Relaxed point defects in GaO2Zn2N (P63mc)

Each is one defect in a periodic cell, named by the atoms that it adds and removes. Nearby atoms may have rearranged, and its site needn't be the most stable one. Unless it was free, the lattice is the bulk crystal's, which may come from another functional.

One interstitial O atom (Ga18N18O37Zn36, charge -2), relaxed in r2SCAN:
109
Lattice="9.6175 0 0 4.8087 8.329 0 0 0 15.6912" pbc="T T T"
Ga 6.401 1.855 0.039
Ga 9.636 1.854 0.041
Ga 4.804 4.643 0.015
Ga 11.231 4.643 0.015
Ga 8.017 4.662 0.045
Ga 12.826 7.406 0.015
O 3.203 1.983 1.844
O 9.718 7.349 1.85
O 4.807 4.634 1.946
O 11.217 4.634 1.944
O 6.308 7.35 1.851
O 12.821 7.413 1.945
O 6.381 1.843 1.97
O 9.646 1.842 1.971
O 8.012 4.683 1.974
Zn 8.013 0.938 2.672
Zn 3.203 3.716 2.679
Zn 6.417 3.709 2.669
Zn 9.605 3.71 2.671
Zn 4.8 6.483 2.676
Zn 11.224 6.482 2.676
Zn 1.672 0.891 2.759
Zn 4.738 0.89 2.757
Zn 8.012 6.591 2.768
O 3.205 0.036 3.605
O 8.017 0.926 4.599
O 3.208 3.684 4.612
O 6.411 3.713 4.599
O 9.618 3.712 4.6
O 4.811 6.479 4.61
O 11.221 6.479 4.61
O 5.053 1.046 4.784
O 1.361 1.051 4.786
O 8.018 6.238 4.779
Zn 3.208 1.703 5.179
Zn 6.506 7.466 5.213
Zn 9.526 7.464 5.211
Zn 4.814 4.621 5.318
Zn 11.218 4.62 5.315
Zn 12.825 7.421 5.317
Zn 6.55 1.938 5.44
Zn 9.482 1.938 5.444
Zn 8.014 4.493 5.437
N 3.204 1.844 7.287
N 4.815 4.621 7.337
N 11.209 4.622 7.334
N 6.41 7.404 7.303
N 9.613 7.405 7.301
N 12.821 7.417 7.337
N 6.433 1.867 7.431
N 9.591 1.867 7.434
N 8.013 4.603 7.429
Ga 1.605 0.926 7.794
Ga 4.804 0.926 7.794
Ga 3.203 3.686 7.798
Ga 4.815 6.484 7.806
Ga 8.013 6.484 7.8
Ga 11.209 6.484 7.806
Ga 8.012 0.92 7.921
Ga 6.404 3.708 7.919
Ga 9.623 3.709 7.92
O 1.605 0.933 9.772
O 4.813 0.933 9.773
O 3.209 3.706 9.764
O 4.809 6.483 9.769
O 8.018 6.486 9.775
O 11.226 6.484 9.769
O 8.017 0.922 9.856
O 6.408 3.714 9.855
O 9.627 3.715 9.856
Zn 6.399 1.849 10.517
Zn 9.637 1.849 10.517
Zn 3.21 1.852 10.464
Zn 4.794 4.642 10.493
Zn 11.243 4.643 10.49
Zn 8.018 4.656 10.52
Zn 6.417 7.414 10.462
Zn 9.62 7.415 10.463
Zn 12.827 7.391 10.498
O 3.204 1.862 12.401
O 4.814 4.631 12.423
O 11.212 4.632 12.42
O 6.407 7.41 12.4
O 9.618 7.411 12.401
O 12.822 7.418 12.427
O 6.416 1.862 12.451
O 9.611 1.862 12.451
O 8.013 4.63 12.453
Zn 1.604 0.929 13.158
Zn 4.802 0.93 13.157
Zn 8.012 0.932 13.201
Zn 3.202 3.712 13.153
Zn 6.41 3.709 13.202
Zn 9.615 3.71 13.202
Zn 4.805 6.483 13.157
Zn 8.011 6.492 13.158
Zn 11.218 6.483 13.156
N 1.605 0.938 15.134
N 4.814 0.939 15.134
N 3.209 3.73 15.126
N 4.798 6.483 15.129
N 8.017 6.494 15.135
N 11.237 6.483 15.129
N 8.019 0.939 15.195
N 6.417 3.715 15.196
N 9.618 3.714 15.196
Ga 3.209 1.875 15.676
Ga 6.403 7.411 15.679
Ga 9.631 7.41 15.677

One interstitial O atom (Ga18N18O37Zn36, charge -1, atomic moments summing to 0.9 μB), relaxed in r2SCAN:
109
Lattice="9.6175 0 0 4.8087 8.329 0 0 0 15.6912" pbc="T T T"
Ga 6.413 1.872 0.019
Ga 9.644 1.871 0.025
Ga 4.815 4.656 0.013
Ga 8.028 4.678 0.038
Ga 11.236 4.656 0.013
Ga 6.422 7.435 0.015
Ga 12.834 7.423 0.015
O 3.221 1.982 1.84
O 11.223 4.648 1.949
O 4.821 4.654 1.95
O 6.368 7.414 1.921
O 9.705 7.403 1.885
O 6.412 1.874 1.959
O 9.656 1.864 1.963
O 8.025 4.708 1.973
O 12.836 7.423 1.952
Zn 1.682 0.949 2.731
Zn 8.036 0.948 2.66
Zn 4.798 0.955 2.691
Zn 3.214 3.735 2.665
Zn 6.438 3.742 2.664
Zn 9.608 3.728 2.663
Zn 4.819 6.498 2.675
Zn 11.235 6.494 2.669
Zn 8.039 6.624 2.765
O 3.29 0.188 3.684
O 8.005 0.906 4.59
O 3.19 3.629 4.599
O 6.404 3.699 4.597
O 9.602 3.69 4.599
O 4.765 6.431 4.607
O 11.198 6.45 4.603
O 1.332 0.932 4.706
O 5.082 0.981 4.711
O 7.965 6.293 4.722
Zn 3.188 1.692 5.215
Zn 4.786 4.58 5.322
Zn 11.215 4.593 5.312
Zn 6.399 7.383 5.299
Zn 9.543 7.41 5.261
Zn 12.797 7.395 5.318
Zn 6.555 1.928 5.417
Zn 9.495 1.9 5.414
Zn 8.009 4.53 5.411
N 3.192 1.819 7.265
N 4.798 4.605 7.333
N 11.204 4.609 7.324
N 6.392 7.384 7.33
N 9.598 7.389 7.304
N 12.81 7.398 7.331
N 9.588 1.849 7.397
N 6.419 1.85 7.392
N 8.003 4.596 7.4
Ga 1.592 0.911 7.815
Ga 4.796 0.912 7.806
Ga 3.19 3.665 7.804
Ga 4.794 6.462 7.841
Ga 8 6.468 7.831
Ga 11.201 6.469 7.818
Ga 8.005 0.903 7.908
Ga 6.394 3.697 7.905
Ga 9.613 3.695 7.898
O 1.601 0.925 9.773
O 4.807 0.925 9.765
O 8.012 0.915 9.839
O 3.203 3.691 9.76
O 6.404 3.703 9.837
O 9.618 3.703 9.831
O 4.796 6.47 9.789
O 8.013 6.477 9.786
O 11.219 6.476 9.771
Zn 3.205 1.844 10.477
Zn 6.397 1.843 10.517
Zn 9.628 1.845 10.517
Zn 4.79 4.624 10.504
Zn 8.014 4.638 10.521
Zn 11.233 4.63 10.488
Zn 6.407 7.403 10.476
Zn 9.616 7.405 10.477
Zn 12.815 7.388 10.516
O 3.207 1.865 12.409
O 6.419 1.866 12.448
O 9.615 1.866 12.448
O 4.818 4.64 12.433
O 11.212 4.639 12.419
O 6.41 7.413 12.412
O 9.619 7.414 12.411
O 12.827 7.417 12.445
O 8.016 4.637 12.452
Zn 3.203 3.721 13.149
Zn 1.605 0.932 13.161
Zn 4.808 0.934 13.156
Zn 8.017 0.937 13.199
Zn 6.415 3.714 13.199
Zn 9.617 3.714 13.197
Zn 4.814 6.489 13.18
Zn 8.012 6.494 13.17
Zn 11.218 6.485 13.165
N 1.617 0.952 15.145
N 4.823 0.953 15.139
N 3.217 3.752 15.128
N 11.24 6.5 15.148
N 8.028 0.953 15.195
N 6.428 3.732 15.196
N 9.626 3.73 15.193
N 4.82 6.505 15.166
N 8.026 6.515 15.155
Ga 3.22 1.898 15.654
Ga 9.638 7.43 15.684

One interstitial N atom (Ga18N19O36Zn36, charge +1, atomic moments summing to 1.5 μB), loosely relaxed in r2SCAN:
109
Lattice="9.6175 0 0 4.8087 8.329 0 0 0 15.6912" pbc="T T T"
Ga 3.217 1.856 0.022
Ga 6.422 1.859 -0.001
Ga 9.636 1.861 0.003
Ga 8.029 4.633 0.02
Ga 11.235 4.63 0.004
Ga 9.628 7.412 0.001
Ga 12.838 7.41 0.007
O 6.407 1.859 1.938
O 9.648 1.866 1.944
O 4.82 4.587 1.922
O 11.234 4.615 1.945
O 6.46 7.427 1.922
O 9.622 7.418 1.941
O 3.215 1.855 1.961
O 8.03 4.63 1.96
O 12.844 7.403 1.959
Zn 4.876 6.448 2.519
Zn 8.026 0.965 2.574
Zn 11.206 6.465 2.59
Zn 1.615 0.93 2.662
Zn 4.815 0.93 2.659
Zn 3.215 3.701 2.663
Zn 6.427 3.701 2.655
Zn 9.632 3.707 2.672
Zn 8.033 6.482 2.658
O 8.04 0.958 4.526
O 4.957 6.409 4.451
O 11.234 6.48 4.539
O 1.616 0.926 4.603
O 4.826 0.934 4.601
O 3.225 3.715 4.603
O 6.459 3.686 4.59
O 9.659 3.704 4.613
O 8.074 6.475 4.593
Zn 12.929 7.377 4.84
Zn 6.442 1.841 5.305
Zn 9.632 1.849 5.317
Zn 3.219 1.86 5.322
Zn 4.852 4.613 5.286
Zn 8.047 4.629 5.312
Zn 11.253 4.658 5.322
Zn 6.463 7.396 5.287
Zn 9.663 7.414 5.314
N 13.28 7.163 6.77
N 3.196 1.868 7.33
N 6.389 1.885 7.311
N 9.618 1.854 7.331
N 4.841 4.572 7.299
N 8.034 4.629 7.328
N 11.234 4.65 7.336
N 6.491 7.421 7.298
N 9.59 7.431 7.32
N 12.49 7.613 7.687
Ga 1.61 0.93 7.857
Ga 4.798 0.948 7.856
Ga 3.217 3.709 7.859
Ga 6.435 3.703 7.853
Ga 9.639 3.707 7.852
Ga 5.07 6.343 7.851
Ga 8.039 6.478 7.856
Ga 7.986 1.176 7.993
Ga 11.006 6.404 8.002
O 4.804 6.503 9.728
O 1.602 0.936 9.788
O 4.818 0.941 9.791
O 3.217 3.728 9.791
O 6.412 3.729 9.788
O 9.633 3.718 9.788
O 8.008 6.493 9.793
O 8.012 1.013 9.879
O 11.165 6.473 9.887
Zn 3.209 1.87 10.502
Zn 8.027 4.64 10.512
Zn 4.811 4.655 10.523
Zn 6.41 7.424 10.524
Zn 12.814 7.436 10.482
Zn 6.37 1.903 10.569
Zn 9.661 1.892 10.559
Zn 11.232 4.607 10.562
Zn 9.568 7.448 10.571
O 3.209 1.858 12.426
O 4.816 4.637 12.441
O 8.023 4.63 12.434
O 6.411 7.406 12.443
O 12.831 7.409 12.415
O 6.407 1.858 12.479
O 9.628 1.859 12.47
O 11.226 4.627 12.474
O 9.614 7.414 12.481
Zn 1.617 0.931 13.189
Zn 4.795 0.938 13.203
Zn 8.019 0.922 13.185
Zn 3.215 3.697 13.189
Zn 6.424 3.715 13.191
Zn 9.613 3.711 13.202
Zn 4.803 6.487 13.188
Zn 8.011 6.47 13.191
Zn 11.233 6.487 13.185
N 1.619 0.937 15.175
N 4.818 0.935 15.187
N 8.031 0.931 15.184
N 3.217 3.701 15.176
N 6.431 3.71 15.177
N 9.63 3.712 15.187
N 4.826 6.482 15.185
N 8.032 6.478 15.177
N 11.237 6.486 15.184
Ga 4.821 4.62 15.679
Ga 6.437 7.416 15.68

One interstitial N atom (Ga18N19O36Zn36, charge +3), loosely relaxed in r2SCAN:
109
Lattice="9.6175 0 0 4.8087 8.329 0 0 0 15.6912" pbc="T T T"
Ga 3.226 1.864 0.011
Ga 6.407 1.853 0.032
Ga 9.596 1.864 0.01
Ga 4.809 4.603 0.011
Ga 8.013 4.611 0.015
Ga 11.217 4.631 0.031
Ga 9.631 7.415 0.015
Ga 12.802 7.42 0.012
Ga 6.411 7.405 0.058
O 6.409 1.845 1.974
O 3.249 1.873 1.954
O 9.564 1.873 1.955
O 4.807 4.567 1.954
O 8.005 4.577 1.959
O 11.215 4.626 1.982
O 9.648 7.428 1.96
O 12.773 7.433 1.956
O 6.408 7.398 2.089
Zn 1.599 1.047 2.491
Zn 4.693 6.409 2.489
Zn 8.12 6.409 2.536
Zn 4.82 0.932 2.675
Zn 7.994 0.933 2.68
Zn 3.193 3.702 2.676
Zn 6.407 3.675 2.675
Zn 9.616 3.703 2.672
Zn 11.212 6.472 2.672
Zn 6.406 7.403 4.355
O 1.61 0.999 4.491
O 4.749 6.431 4.489
O 8.053 6.455 4.533
O 4.808 0.931 4.626
O 8.026 0.918 4.636
O 3.195 3.708 4.626
O 6.405 3.696 4.626
O 9.612 3.71 4.622
O 11.216 6.484 4.623
Zn 6.418 1.847 5.338
Zn 3.208 1.855 5.284
Zn 9.624 1.862 5.287
Zn 4.808 4.624 5.286
Zn 8.001 4.629 5.288
Zn 11.213 4.636 5.311
Zn 9.611 7.414 5.289
Zn 12.825 7.394 5.29
N 5.891 7.72 6.435
N 3.203 1.854 7.313
N 9.578 1.872 7.321
N 4.802 4.62 7.316
N 7.972 4.625 7.312
N 11.197 4.632 7.343
N 6.521 7.366 7.315
N 9.593 7.429 7.313
N 12.784 7.418 7.33
N 6.392 1.853 7.352
Ga 3.194 3.705 7.85
Ga 4.803 0.939 7.891
Ga 7.983 0.938 7.894
Ga 6.392 3.686 7.892
Ga 9.578 3.726 7.858
Ga 11.18 6.491 7.857
Ga 8.302 6.306 8.014
Ga 1.584 1.404 8.071
Ga 4.391 6.25 8.077
O 1.585 0.938 9.842
O 4.784 0.93 9.805
O 8.015 0.927 9.806
O 3.201 3.71 9.782
O 6.399 3.723 9.806
O 9.595 3.71 9.787
O 4.794 6.489 9.848
O 7.994 6.489 9.827
O 11.2 6.501 9.785
Zn 6.401 1.861 10.527
Zn 11.208 4.644 10.531
Zn 3.242 1.884 10.601
Zn 9.555 1.886 10.603
Zn 4.805 4.586 10.603
Zn 7.995 4.607 10.596
Zn 6.407 7.414 10.603
Zn 9.624 7.438 10.595
Zn 12.764 7.443 10.602
O 6.4 1.852 12.438
O 11.211 4.63 12.438
O 3.188 1.852 12.492
O 9.614 1.852 12.494
O 4.799 4.639 12.495
O 8.005 4.639 12.492
O 6.399 7.41 12.498
O 9.599 7.4 12.491
O 12.819 7.403 12.494
Zn 4.81 0.931 13.213
Zn 7.989 0.937 13.215
Zn 3.18 3.715 13.215
Zn 6.403 3.686 13.215
Zn 9.62 3.714 13.215
Zn 11.208 6.462 13.215
Zn 1.591 0.928 13.257
Zn 4.798 6.483 13.257
Zn 8 6.482 13.255
N 4.813 0.928 15.192
N 8.005 0.934 15.193
N 3.196 3.709 15.195
N 6.414 3.697 15.194
N 9.621 3.708 15.195
N 11.219 6.475 15.195
N 1.603 0.928 15.256
N 4.808 6.48 15.257
N 8.011 6.482 15.25

One interstitial N atom (Ga18N19O36Zn36, charge -1), loosely relaxed in r2SCAN:
109
Lattice="9.6175 0 0 4.8087 8.329 0 0 0 15.6912" pbc="T T T"
Ga 6.332 1.848 0.044
Ga 4.74 4.629 0.027
Ga 7.95 4.635 0.029
Ga 11.156 4.634 0.024
Ga 9.542 7.417 0.044
Ga 12.757 7.407 0.023
O 3.07 1.872 1.879
O 9.442 1.912 1.866
O 6.343 7.331 1.867
O 6.279 1.83 1.967
O 4.736 4.612 1.957
O 7.943 4.638 1.96
O 11.156 4.639 1.961
O 9.525 7.418 1.978
O 12.758 7.412 1.957
Zn 1.403 0.906 2.498
Zn 7.902 0.944 2.691
Zn 3.131 3.673 2.678
Zn 6.344 3.68 2.674
Zn 9.546 3.71 2.68
Zn 4.754 6.486 2.679
Zn 7.915 6.504 2.727
Zn 11.14 6.501 2.682
Zn 4.577 0.936 2.795
O 2.835 0.659 4.33
N 1.331 0.603 4.381
O 5.18 0.933 4.644
O 8.122 0.914 4.609
O 3.214 3.693 4.613
O 6.436 3.697 4.613
O 9.647 3.679 4.61
O 4.69 6.341 4.597
O 7.996 6.353 4.648
O 11.177 6.465 4.616
Zn 9.792 1.81 5.321
Zn 11.233 4.626 5.339
Zn 6.32 7.259 5.336
Zn 12.797 7.401 5.312
Zn 9.533 7.452 5.294
Zn 6.639 1.893 5.409
Zn 4.827 4.574 5.363
Zn 8.058 4.561 5.369
Zn 3.584 1.955 5.453
N 9.65 1.847 7.348
N 6.42 7.368 7.349
N 9.618 7.402 7.332
N 12.831 7.398 7.337
N 3.253 1.856 7.391
N 6.454 1.852 7.399
N 4.823 4.609 7.368
N 8.033 4.607 7.372
N 11.235 4.621 7.352
Ga 1.635 0.903 7.815
Ga 11.221 6.479 7.838
Ga 4.853 0.908 7.881
Ga 8.059 0.915 7.867
Ga 3.213 3.706 7.893
Ga 6.429 3.699 7.898
Ga 9.639 3.687 7.869
Ga 4.809 6.468 7.863
Ga 8.029 6.465 7.856
O 1.624 0.916 9.78
O 4.83 0.92 9.822
O 8.039 0.917 9.815
O 3.205 3.707 9.831
O 6.416 3.702 9.835
O 9.629 3.695 9.816
O 4.804 6.473 9.809
O 8.022 6.472 9.808
O 11.218 6.48 9.791
Zn 3.217 1.843 10.507
Zn 6.437 1.844 10.52
Zn 9.648 1.839 10.51
Zn 4.815 4.628 10.526
Zn 8.028 4.625 10.518
Zn 11.22 4.641 10.519
Zn 6.415 7.401 10.498
Zn 9.622 7.397 10.517
Zn 12.817 7.396 10.512
O 3.157 1.855 12.441
O 6.361 1.859 12.448
O 9.564 1.856 12.442
O 7.964 4.629 12.446
O 11.174 4.643 12.447
O 6.362 7.399 12.433
O 9.576 7.407 12.445
O 12.769 7.402 12.441
O 4.767 4.625 12.453
Zn 1.549 0.923 13.165
Zn 4.76 0.928 13.188
Zn 7.954 0.923 13.179
Zn 3.155 3.709 13.181
Zn 6.366 3.702 13.203
Zn 9.571 3.714 13.177
Zn 4.751 6.476 13.177
Zn 7.973 6.479 13.177
Zn 11.169 6.486 13.208
N 1.52 0.927 15.153
N 4.737 0.929 15.17
N 7.929 0.924 15.163
N 3.138 3.714 15.165
N 6.346 3.703 15.194
N 9.554 3.724 15.16
N 4.734 6.476 15.162
N 7.961 6.478 15.159
N 11.147 6.489 15.198
Ga 3.131 1.858 15.673
Ga 9.525 1.869 15.654
Ga 6.348 7.391 15.66

One interstitial N atom (Ga18N19O36Zn36, charge -3), loosely relaxed in r2SCAN:
109
Lattice="9.6175 0 0 4.8087 8.329 0 0 0 15.6912" pbc="T T T"
Ga 3.226 1.862 0.014
Ga 8.047 4.646 0.013
Ga 11.234 4.641 0.016
Ga 9.637 7.408 0.015
Ga 12.846 7.417 0.01
Ga 6.467 1.853 0.063
Ga 4.837 4.675 0.062
O 9.608 2.023 1.751
O 6.561 7.307 1.752
O 8.041 4.64 1.939
O 11.237 4.637 1.946
O 9.638 7.411 1.945
O 12.762 7.365 1.887
O 6.497 1.838 1.982
O 3.241 1.87 1.952
O 4.841 4.707 1.982
Zn 1.644 0.947 2.586
Zn 4.885 0.936 2.676
Zn 6.43 3.711 2.672
Zn 9.634 3.697 2.685
Zn 3.254 3.761 2.677
Zn 8.025 6.49 2.682
Zn 11.24 6.487 2.7
Zn 8.275 0.855 2.808
Zn 4.882 6.734 2.807
N 0.371 0.211 3.714
O 4.756 0.898 4.596
O 9.562 3.642 4.614
O 3.157 3.668 4.596
O 6.375 3.679 4.614
O 11.103 6.408 4.628
O 7.938 6.458 4.612
O 7.688 0.877 4.73
O 4.607 6.217 4.73
Zn 9.599 1.634 5.157
Zn 6.224 7.492 5.153
Zn 7.98 4.606 5.339
Zn 11.172 4.552 5.349
Zn 9.531 7.398 5.349
Zn 12.773 7.372 5.325
Zn 6.284 1.88 5.434
Zn 4.771 4.5 5.435
Zn 3.416 1.97 5.521
O 1.824 1.051 5.631
N 9.528 1.836 7.348
N 6.375 1.842 7.427
N 4.786 4.596 7.428
N 7.986 4.609 7.353
N 11.196 4.592 7.368
N 6.358 7.328 7.352
N 9.581 7.396 7.368
N 12.773 7.373 7.376
Ga 1.608 0.925 7.56
N 3.294 1.9 7.587
Ga 7.988 0.903 7.846
Ga 9.58 3.648 7.827
Ga 11.179 6.45 7.849
Ga 4.778 6.463 7.845
Ga 7.955 6.47 7.831
Ga 6.393 3.688 7.904
Ga 4.816 0.897 7.973
Ga 3.188 3.719 7.972
O 1.601 0.925 9.742
O 7.987 0.906 9.82
O 6.401 3.695 9.846
O 9.599 3.698 9.797
O 4.779 6.463 9.82
O 8.005 6.462 9.8
O 11.183 6.455 9.804
O 4.833 0.887 9.909
O 3.185 3.741 9.909
Zn 9.636 1.815 10.42
Zn 6.391 7.437 10.418
Zn 3.173 1.832 10.454
Zn 6.423 1.849 10.535
Zn 4.813 4.638 10.536
Zn 8.009 4.622 10.487
Zn 11.173 4.622 10.526
Zn 9.592 7.365 10.526
Zn 12.792 7.385 10.47
O 3.231 1.864 12.422
O 9.622 1.856 12.382
O 8.004 4.62 12.416
O 6.42 7.404 12.38
O 12.815 7.398 12.409
O 6.415 1.868 12.466
O 4.825 4.62 12.466
O 11.236 4.636 12.452
O 9.634 7.411 12.453
Zn 1.618 0.933 13.113
Zn 8.026 0.921 13.139
Zn 9.616 3.706 13.131
Zn 4.812 6.489 13.138
Zn 8.019 6.473 13.13
Zn 4.815 0.934 13.196
Zn 3.217 3.7 13.196
Zn 6.42 3.706 13.219
Zn 11.228 6.481 13.193
N 1.638 0.945 15.096
N 8.035 0.93 15.113
N 9.642 3.746 15.095
N 4.824 6.495 15.113
N 8.065 6.476 15.095
N 4.843 0.943 15.195
N 3.238 3.722 15.195
N 6.431 3.714 15.207
N 11.24 6.488 15.163
Ga 9.636 1.886 15.61
Ga 6.453 7.402 15.611

One interstitial N atom (Ga18N19O36Zn36, charge +2, atomic moments summing to 0.7 μB), loosely relaxed in r2SCAN:
109
Lattice="9.6175 0 0 4.8087 8.329 0 0 0 15.6912" pbc="T T T"
Ga 3.22 1.859 0.023
Ga 6.422 1.859 0.01
Ga 9.642 1.862 0.009
Ga 8.03 4.634 0.023
Ga 11.236 4.624 0.006
Ga 9.628 7.415 0.005
Ga 12.837 7.41 0.015
O 4.823 4.573 1.931
O 11.234 4.604 1.95
O 6.47 7.433 1.928
O 9.614 7.423 1.947
O 3.216 1.855 1.963
O 6.407 1.859 1.953
O 9.652 1.865 1.953
O 8.029 4.63 1.967
O 12.846 7.398 1.995
Zn 4.904 6.431 2.48
Zn 8.03 0.98 2.566
Zn 11.181 6.451 2.555
Zn 1.622 0.933 2.661
Zn 4.812 0.933 2.657
Zn 3.214 3.696 2.661
Zn 6.431 3.7 2.663
Zn 9.629 3.705 2.667
Zn 8.033 6.48 2.658
O 4.958 6.406 4.439
O 8.045 0.932 4.545
O 11.224 6.473 4.532
O 1.619 0.924 4.608
O 4.828 0.934 4.605
O 3.227 3.719 4.608
O 6.458 3.679 4.606
O 9.649 3.698 4.613
O 8.066 6.474 4.601
Zn 12.925 7.347 4.656
Zn 6.442 1.831 5.295
Zn 9.638 1.847 5.303
Zn 3.221 1.862 5.312
Zn 4.852 4.613 5.271
Zn 8.046 4.629 5.304
Zn 11.244 4.643 5.302
Zn 6.459 7.399 5.276
Zn 9.652 7.418 5.298
N 13.218 7.128 6.698
N 3.197 1.875 7.324
N 6.39 1.867 7.312
N 9.624 1.86 7.321
N 4.826 4.592 7.294
N 8.025 4.636 7.325
N 11.226 4.647 7.321
N 6.459 7.431 7.295
N 9.583 7.44 7.311
N 12.498 7.608 7.547
Ga 1.613 0.946 7.863
Ga 4.784 0.954 7.865
Ga 3.202 3.709 7.864
Ga 6.438 3.701 7.852
Ga 9.63 3.712 7.852
Ga 5.149 6.301 7.933
Ga 8.031 6.485 7.851
Ga 8.006 1.228 8.012
Ga 10.948 6.371 7.998
O 1.599 0.942 9.785
O 4.816 0.946 9.789
O 3.212 3.737 9.785
O 6.408 3.728 9.78
O 9.629 3.723 9.783
O 4.793 6.508 9.753
O 8.006 6.503 9.782
O 11.195 6.495 9.85
O 8.014 0.984 9.864
Zn 3.208 1.879 10.514
Zn 4.807 4.635 10.549
Zn 8.022 4.648 10.518
Zn 6.423 7.443 10.548
Zn 12.816 7.437 10.546
Zn 6.37 1.901 10.58
Zn 9.662 1.898 10.573
Zn 11.228 4.617 10.566
Zn 9.574 7.453 10.575
O 3.214 1.861 12.43
O 8.024 4.634 12.432
O 6.415 1.859 12.48
O 9.629 1.861 12.475
O 4.82 4.639 12.454
O 11.228 4.634 12.47
O 6.416 7.409 12.452
O 9.621 7.414 12.476
O 12.835 7.411 12.451
Zn 1.623 0.937 13.199
Zn 4.801 0.94 13.208
Zn 8.024 0.931 13.205
Zn 3.214 3.7 13.198
Zn 6.432 3.717 13.203
Zn 9.615 3.715 13.207
Zn 4.815 6.486 13.206
Zn 8.017 6.471 13.198
Zn 11.23 6.487 13.202
N 1.623 0.938 15.18
N 4.821 0.936 15.191
N 8.033 0.932 15.201
N 3.219 3.704 15.18
N 6.435 3.707 15.185
N 9.629 3.711 15.19
N 4.828 6.483 15.203
N 8.035 6.48 15.181
N 11.238 6.484 15.199
Ga 4.824 4.615 15.684
Ga 6.443 7.419 15.681

One interstitial N atom (Ga18N19O36Zn36, charge -2, atomic moments summing to 0.8 μB), loosely relaxed in r2SCAN:
109
Lattice="9.6175 0 0 4.8087 8.329 0 0 0 15.6912" pbc="T T T"
Ga 3.245 1.873 0.002
Ga 11.25 4.65 0.015
Ga 8.056 4.65 0.014
Ga 9.652 7.417 0.016
Ga 12.869 7.429 0.021
Ga 6.474 1.861 0.051
Ga 4.849 4.675 0.051
O 9.62 1.988 1.782
O 6.535 7.333 1.783
O 3.272 1.888 1.946
O 8.051 4.646 1.945
O 12.844 7.413 1.933
O 6.509 1.849 1.977
O 4.857 4.709 1.977
O 11.252 4.651 1.95
O 9.656 7.417 1.951
Zn 1.694 0.974 2.553
Zn 4.904 0.943 2.671
Zn 6.44 3.717 2.673
Zn 9.649 3.711 2.674
Zn 3.269 3.773 2.671
Zn 8.041 6.497 2.675
Zn 11.272 6.506 2.686
Zn 8.261 0.909 2.805
Zn 4.92 6.696 2.806
N 0.486 0.28 3.78
O 4.745 0.89 4.59
O 9.553 3.645 4.604
O 3.144 3.663 4.59
O 6.366 3.674 4.615
O 7.935 6.448 4.605
O 11.106 6.411 4.616
O 7.713 0.872 4.698
O 4.614 6.243 4.7
Zn 9.534 1.699 5.223
Zn 6.24 7.403 5.224
Zn 7.972 4.601 5.346
Zn 11.162 4.557 5.347
Zn 9.528 7.387 5.347
Zn 12.746 7.358 5.338
Zn 6.282 1.864 5.419
Zn 4.757 4.506 5.42
Zn 3.371 1.946 5.477
O 1.757 1.011 5.57
N 9.511 1.834 7.345
N 6.347 7.314 7.347
N 6.357 1.829 7.409
N 4.764 4.587 7.41
N 7.97 4.599 7.354
N 11.176 4.586 7.358
N 9.564 7.382 7.358
N 12.759 7.364 7.369
N 3.252 1.875 7.507
Ga 1.575 0.906 7.595
Ga 9.565 3.65 7.849
Ga 7.949 6.455 7.849
Ga 4.786 0.888 7.94
Ga 7.968 0.893 7.856
Ga 3.164 3.697 7.94
Ga 6.374 3.677 7.896
Ga 4.76 6.45 7.855
Ga 11.161 6.441 7.856
O 1.583 0.914 9.725
O 7.978 0.902 9.817
O 6.392 3.69 9.835
O 9.591 3.692 9.807
O 4.771 6.457 9.817
O 7.994 6.459 9.808
O 11.179 6.453 9.805
O 4.808 0.89 9.875
O 3.175 3.718 9.875
Zn 9.624 1.811 10.441
Zn 6.381 7.429 10.44
Zn 3.155 1.821 10.46
Zn 6.403 1.842 10.527
Zn 4.797 4.623 10.527
Zn 7.997 4.616 10.502
Zn 11.176 4.617 10.526
Zn 9.587 7.37 10.526
Zn 12.786 7.381 10.485
O 3.23 1.864 12.419
O 9.63 1.857 12.396
O 8.011 4.624 12.43
O 6.425 7.409 12.396
O 12.823 7.402 12.418
O 6.418 1.866 12.457
O 4.826 4.622 12.457
O 11.24 4.642 12.454
O 9.641 7.412 12.454
Zn 1.622 0.935 13.129
Zn 8.027 0.924 13.141
Zn 9.625 3.71 13.139
Zn 4.816 6.487 13.141
Zn 8.026 6.477 13.139
Zn 4.82 0.937 13.19
Zn 3.222 3.704 13.19
Zn 6.421 3.705 13.208
Zn 11.239 6.487 13.199
N 8.048 0.937 15.122
N 1.65 0.951 15.118
N 9.655 3.749 15.114
N 4.837 6.5 15.122
N 8.075 6.485 15.114
N 4.854 0.947 15.191
N 3.248 3.73 15.191
N 6.444 3.72 15.201
N 11.261 6.502 15.183
Ga 9.646 1.89 15.617
Ga 6.461 7.407 15.617
